Relaxed structures from a DFT study of interstitial O at the (101)[010] symmetric tilt grain boundary in θ-CuAl2

They can include metastable forms and reference structures, such as a clean host or a free molecule. Learned potentials proposed many of the starting structures, and made any amorphous part.

A slab (Al112Cu56O), relaxed in r2SCAN with the first 28 atoms held:
169
Lattice="9.0021 -3.8423 0 6.0014 7.6847 0 0 0 38.04" pbc="T T F"
Cu 5.957 0.001 16.125
Cu 11.958 0.001 16.125
Cu 8.958 3.843 16.125
Cu 14.96 3.843 16.125
Al 8.061 -1.443 16.526
Al 5.061 2.399 16.526
Al 11.062 2.399 16.526
Al 8.061 6.241 16.526
Cu 6.03 -1.553 18.077
Al 4.078 0.04 18.078
Al 10.079 0.041 18.078
Al 1.004 0.894 18.084
Al 7.005 0.895 18.084
Cu 3.03 2.289 18.077
Cu 9.031 2.29 18.077
Al 7.079 3.883 18.078
Al 13.08 3.883 18.078
Al 4.005 4.737 18.084
Al 10.006 4.737 18.084
Cu 6.03 6.132 18.077
Al 8.042 -1.456 19.645
Al 5.041 2.386 19.645
Al 11.043 2.386 19.645
Al 8.042 6.228 19.645
Cu 5.951 -0.002 20.035
Cu 11.953 -0.001 20.035
Cu 8.952 3.841 20.035
Cu 14.954 3.84 20.035
O 10.249 -0.088 5.903
Al 10.174 1.593 6.45
Al 4.419 1.706 6.521
Al 7.363 5.588 6.481
Al 7.131 -2.284 6.562
Cu 8.998 -3.834 6.742
Cu 9.006 3.768 6.746
Cu 3.172 3.862 6.729
Cu 6.015 -0.083 6.797
Al 9.913 -1.491 6.95
Al 4.026 -1.612 7.136
Al 7.036 2.238 7.138
Al 13 2.323 7.105
Al 2.047 -0.041 8.222
Al 11.027 3.738 8.325
Al 5.075 3.773 8.264
Al 7.974 -0.144 8.398
Cu 2.974 2.239 8.571
Cu 9.031 2.174 8.646
Cu 6.029 6.086 8.616
Cu 5.978 -1.631 8.726
Al 8.024 -3.142 9.043
Al 5.031 0.698 9.031
Al 11.082 0.722 9.05
Al 8.035 4.519 8.978
Al 3.937 -1.654 10.183
Al 9.963 -1.63 10.15
Al 6.983 2.199 10.185
Al 12.993 2.226 10.17
Cu 2.975 0.706 10.486
Cu 5.998 4.541 10.504
Cu 8.997 0.692 10.557
Cu 11.983 4.529 10.569
Al 3.964 3.038 10.804
Al 6.954 6.893 10.824
Al 6.943 -0.807 10.909
Al 9.955 3.032 10.866
Al 5.014 0.703 12.037
Al 11.049 0.666 12.046
Al 8.025 4.536 12.042
Al 8.043 -3.168 12.056
Cu 2.981 -0.802 12.379
Cu 8.993 -0.816 12.409
Cu 5.984 3.039 12.388
Cu 11.99 3.017 12.407
Al 2.023 1.534 12.702
Al 8.022 1.538 12.729
Al 5.038 5.378 12.712
Al 11.023 5.383 12.73
Al 6.944 -0.812 13.917
Al 3.938 3.029 13.899
Al 9.939 3.027 13.91
Al 6.947 6.874 13.908
Cu 8.987 -2.312 14.277
Cu 5.98 1.539 14.269
Cu 11.988 1.529 14.27
Cu 8.983 5.38 14.269
Al 3.948 0.023 14.582
Al 9.951 0.02 14.595
Al 6.95 3.868 14.587
Al 12.954 3.862 14.596
Al 2.086 1.531 15.718
Al 8.084 1.534 15.718
Al 5.087 5.375 15.722
Al 11.083 5.376 15.716
Al 8.08 1.534 20.45
Al 2.078 1.534 20.451
Al 5.081 5.375 20.45
Al 11.082 5.376 20.451
Al 3.945 0.029 21.576
Al 9.948 0.029 21.577
Al 6.947 3.871 21.577
Al 12.949 3.871 21.577
Cu 8.983 -2.308 21.894
Cu 5.981 1.534 21.893
Cu 11.984 1.534 21.893
Cu 8.983 5.376 21.894
Al 6.943 -0.811 22.249
Al 3.942 3.03 22.249
Al 9.944 3.031 22.25
Al 6.943 6.874 22.25
Al 2.035 1.533 23.434
Al 8.035 1.532 23.434
Al 5.036 5.376 23.435
Al 11.037 5.375 23.434
Cu 2.988 -0.814 23.776
Cu 8.989 -0.813 23.776
Cu 5.988 3.029 23.776
Cu 11.99 3.028 23.776
Al 8.038 -3.158 24.122
Al 5.037 0.685 24.122
Al 11.038 0.685 24.122
Al 8.037 4.528 24.122
Al 6.952 -0.808 25.312
Al 3.951 3.035 25.313
Al 9.952 3.034 25.312
Al 6.952 6.877 25.313
Cu 2.99 0.691 25.64
Cu 8.992 0.69 25.64
Cu 5.991 4.533 25.64
Cu 11.992 4.533 25.639
Al 3.954 -1.652 25.988
Al 9.956 -1.653 25.987
Al 6.955 2.19 25.987
Al 12.957 2.19 25.988
Al 8.045 -3.146 27.168
Al 5.043 0.696 27.168
Al 11.045 0.696 27.168
Al 8.044 4.538 27.168
Cu 6.005 -1.655 27.508
Cu 3.004 2.187 27.509
Cu 9.006 2.187 27.508
Cu 6.005 6.029 27.509
Al 2.037 -0.154 27.851
Al 8.039 -0.155 27.851
Al 5.037 3.688 27.851
Al 11.039 3.687 27.851
Al 3.978 -1.654 29.035
Al 9.979 -1.654 29.035
Al 6.979 2.188 29.035
Al 12.98 2.188 29.036
Cu 5.994 -0.125 29.374
Cu 2.993 3.717 29.374
Cu 8.994 3.718 29.373
Cu 5.993 7.56 29.374
Al 6.976 -2.431 29.734
Al 3.976 1.413 29.733
Al 9.978 1.413 29.734
Al 6.977 5.255 29.734
Al 1.997 -0.08 30.888
Al 7.999 -0.081 30.887
Al 4.998 3.762 30.887
Al 10.999 3.761 30.889
Cu 9.021 -2.379 31.27
Cu 6.021 1.464 31.269
Cu 12.022 1.463 31.27
Cu 9.022 5.306 31.27
Al 4.677 -0.603 31.535
Al 10.678 -0.604 31.535
Al 7.679 3.239 31.535
Al 13.678 3.239 31.536
